Relaxed structures: In0.9375Ga0.0625As/InAs0.625P0.375 on In0.875Al0.125As(001)

Each layer is strained to the substrate's lattice, and an alloy is one quasirandom cell.

Bulk InAs0.625P0.375, strained in its (001) plane (InAs0.625P0.375), relaxed in r2SCAN+rVV10:
{"group": "Pm", "cell": {"a": 8.533, "b": 8.533, "c": 11.965, "beta": 90.0}, "sites": [["As", "1a", 0.2513, 0, 0.9354], ["As", "1a", 0.2523, 0, 0.4396], ["As", "1a", 0.7478, 0, 0.4393], ["As", "1b", 0.2521, 0.5, 0.4399], ["As", "2c", 0.5018, 0.2519, 0.1854], ["As", "2c", 0.998, 0.2518, 0.1853], ["As", "2c", 0.9984, 0.2518, 0.69], ["In", "1a", 0.5004, 0, 0.5708], ["In", "1a", 0.5056, 0, 0.06], ["In", "1a", 0.9941, 0, 0.0584], ["In", "1a", 0.9999, 0, 0.5646], ["In", "1b", 0.5002, 0.5, 0.0561], ["In", "1b", 0.5056, 0.5, 0.5669], ["In", "1b", 0.9944, 0.5, 0.5606], ["In", "1b", 0.9997, 0.5, 0.0545], ["In", "2c", 0.2506, 0.2503, 0.3115], ["In", "2c", 0.2554, 0.2556, 0.8116], ["In", "2c", 0.7448, 0.2503, 0.8154], ["In", "2c", 0.7493, 0.2558, 0.3155], ["P", "1a", 0.7484, 0, 0.935], ["P", "1b", 0.2515, 0.5, 0.9356], ["P", "1b", 0.7478, 0.5, 0.4397], ["P", "1b", 0.7485, 0.5, 0.9353], ["P", "2c", 0.5019, 0.2518, 0.6894]]}

A superlattice of the two layers (41 As, 1 Ga, 47 In and 7 P atoms), relaxed in r2SCAN:
96
Lattice="8.5334 0 0 0 8.5334 0 0 0 36.2121" pbc="T T T"
In 0.002 4.268 0.782
In 4.265 4.299 0.754
In 0.002 8.532 0.788
In 4.264 8.501 0.761
As 2.141 0.007 2.31
As 6.392 -0.001 2.296
As 2.141 4.26 2.306
As 6.392 4.267 2.292
In 6.392 2.134 3.823
In 2.134 6.399 3.822
In 6.399 6.399 3.817
In 2.141 2.134 3.857
As 4.269 6.4 5.341
As 8.53 6.4 5.339
As 4.287 2.134 5.387
As 8.513 2.134 5.372
In 4.291 4.288 6.892
In 8.508 4.286 6.886
In 4.291 8.512 6.891
In 8.508 8.514 6.886
As 2.132 0 8.374
As 2.132 4.266 8.373
As 6.401 4.366 8.467
As 6.401 8.434 8.467
In 2.133 2.134 9.89
In 6.4 2.134 9.89
In 2.133 6.4 9.89
Ga 6.4 6.4 9.889
As 4.367 6.399 11.316
As 8.433 6.399 11.313
As 4.267 2.134 11.406
As 8.532 2.134 11.406
In 4.289 4.29 12.893
In 8.511 4.292 12.89
In 4.289 8.51 12.891
In 8.511 8.508 12.888
As 6.402 0 14.442
As 2.132 4.284 14.398
As 6.402 4.267 14.446
As 2.132 8.515 14.394
In 2.123 2.131 15.92
In 2.134 6.402 15.945
In 6.411 2.131 15.968
In 6.399 6.402 15.963
As 0.013 2.129 17.494
As 4.254 2.129 17.462
As 0.006 6.403 17.479
As 4.261 6.403 17.479
In 4.262 0.004 19.005
In 0.005 4.278 19.012
In 4.262 4.262 18.99
In 0.005 8.521 19.026
As 2.142 4.275 20.53
As 6.391 4.274 20.52
As 6.391 8.526 20.544
As 2.142 8.524 20.554
In 6.398 2.144 22.047
In 2.135 2.144 22.052
In 2.175 6.388 22.085
In 6.358 6.388 22.078
As 4.268 2.153 23.576
As 8.532 2.157 23.574
P 4.269 6.378 23.557
As 8.531 6.379 23.565
In 4.268 8.481 25.005
In -0.001 4.272 25.134
In 4.268 4.317 25.083
In -0.001 8.531 25.055
P 2.149 4.284 26.541
P 6.384 4.283 26.543
As 2.15 8.519 26.548
As 6.384 8.519 26.549
In 2.181 2.18 27.996
In 6.352 2.18 27.997
In 2.136 6.355 28.041
In 6.397 6.355 28.042
As 0 2.148 29.475
P 4.267 2.15 29.473
P 0 6.382 29.466
P 4.267 6.384 29.47
In 4.267 4.27 30.915
In 0 8.479 30.929
In 4.267 8.531 30.88
In 0 4.317 30.964
As 2.151 8.514 32.435
As 6.383 8.514 32.437
As 2.151 4.285 32.461
As 6.383 4.286 32.463
In 2.135 2.127 33.944
In 6.398 2.127 33.946
In 2.192 6.406 34.003
In 6.342 6.406 34.007
As 0.001 2.13 35.469
As 4.265 2.13 35.473
As 0.003 6.404 35.47
P 4.264 6.404 35.503
